Relaxed crystal structures

Ca2YH7 (Immm), relaxed in PBE:
{"group": "Immm", "cell": {"a": 3.735, "b": 11.265, "c": 5.362}, "sites": [["Y", "2a", 0, 0, 0], ["Ca", "4g", 0, 0.3453, 0], ["H", "4j", 0.5, 0, 0.2151], ["H", "8l", 0, 0.1683, 0.2283], ["H", "2c", 0.5, 0.5, 0]]}

Ca3YH9 (Pm-3m), relaxed in PBE:
{"group": "Pm-3m", "cell": {"a": 5.367}, "sites": [["Y", "1a", 0, 0, 0], ["Ca", "3c", 0, 0.5, 0.5], ["H", "8g", 0.2366, 0.2366, 0.2366], ["H", "1b", 0.5, 0.5, 0.5]]}

CaEuH4 (P21/m), relaxed in PBE:
{"group": "P2_1/m", "cell": {"a": 6.02, "b": 3.646, "c": 6.909, "beta": 91.35}, "sites": [["Ca", "2e", 0.238, 0.25, 0.1074], ["Eu", "2e", 0.7425, 0.25, 0.3854], ["H", "2e", 0.354, 0.25, 0.4215], ["H", "2e", 0.8585, 0.25, 0.0665], ["H", "2e", 0.9758, 0.25, 0.6801], ["H", "2e", 0.467, 0.25, 0.8217]]}

CaY3H6 (R-3m), relaxed in PBE:
{"group": "R-3m", "cell": {"a": 3.699, "c": 36.388}, "sites": [["Ca", "3a", 0, 0, 0], ["Y", "3b", 0, 0, 0.5], ["Y", "6c", 0, 0, 0.2487], ["H", "6c", 0, 0, 0.0646], ["H", "6c", 0, 0, 0.1875], ["H", "6c", 0, 0, 0.4382]]}

CaY3H4 (R-3m), relaxed in PBE:
{"group": "R-3m", "cell": {"a": 3.7, "c": 37.001}, "sites": [["Ca", "3a", 0, 0, 0], ["Y", "3b", 0, 0, 0.5], ["Y", "6c", 0, 0, 0.2462], ["H", "6c", 0, 0, 0.1867], ["H", "6c", 0, 0, 0.439]]}

CaY3H6 (P-3m1), relaxed in PBE:
{"group": "P-3m1", "cell": {"a": 3.699, "c": 24.438}, "sites": [["Ca", "2d", "1/3", "2/3", 0.0682], ["Y", "2d", "2/3", "1/3", 0.1933], ["Y", "2c", 0, 0, 0.3163], ["Y", "2d", "1/3", "2/3", 0.4385], ["H", "2d", "1/3", "2/3", 0.1646], ["H", "2c", 0, 0, 0.2241], ["H", "2d", "2/3", "1/3", 0.2848], ["H", "2d", "1/3", "2/3", 0.3461], ["H", "2c", 0, 0, 0.4084], ["H", "2d", "2/3", "1/3", 0.4693]]}

CaY3H6 (R-3m), no spin, relaxed in PBE:
{"group": "R-3m", "cell": {"a": 3.701, "c": 73.174}, "sites": [["Ca", "6c", 0, 0, 0.3108], ["Y", "6c", 0, 0, 0.0643], ["Y", "6c", 0, 0, 0.1873], ["Y", "6c", 0, 0, 0.4388], ["H", "6c", 0, 0, 0.0948], ["H", "6c", 0, 0, 0.1564], ["H", "6c", 0, 0, 0.2181], ["H", "6c", 0, 0, 0.2784], ["H", "6c", 0, 0, 0.408], ["H", "6c", 0, 0, 0.4695]]}

CaSm3H6 (R-3m), relaxed in PBE:
{"group": "R-3m", "cell": {"a": 3.816, "c": 74.586}, "sites": [["Ca", "6c", 0, 0, 0.3116], ["Sm", "6c", 0, 0, 0.0628], ["Sm", "6c", 0, 0, 0.1875], ["Sm", "6c", 0, 0, 0.4377], ["H", "6c", 0, 0, 0.0937], ["H", "6c", 0, 0, 0.1563], ["H", "6c", 0, 0, 0.2188], ["H", "6c", 0, 0, 0.2803], ["H", "6c", 0, 0, 0.4065], ["H", "6c", 0, 0, 0.4689]]}

CaY3H5 (P4/nmm), no spin, relaxed in PBE:
{"group": "P4/nmm", "origin": 2, "cell": {"a": 3.669, "c": 21.963}, "sites": [["Ca", "2c", 0.25, 0.25, 0.0703], ["Y", "2c", 0.25, 0.25, 0.7944], ["Y", "2c", 0.25, 0.25, 0.3223], ["Y", "2c", 0.25, 0.25, 0.5592], ["H", "4f", 0.75, 0.25, 0.2621], ["H", "4f", 0.75, 0.25, 0.3812], ["H", "2b", 0.75, 0.25, 0.5]]}

CaY3H5 (P4/nmm), relaxed in PBE:
{"group": "P4/nmm", "origin": 2, "cell": {"a": 3.669, "c": 21.963}, "sites": [["Ca", "2c", 0.25, 0.25, 0.0703], ["Y", "2c", 0.25, 0.25, 0.7944], ["Y", "2c", 0.25, 0.25, 0.3223], ["Y", "2c", 0.25, 0.25, 0.5592], ["H", "4f", 0.75, 0.25, 0.2621], ["H", "4f", 0.75, 0.25, 0.3812], ["H", "2b", 0.75, 0.25, 0.5]]}
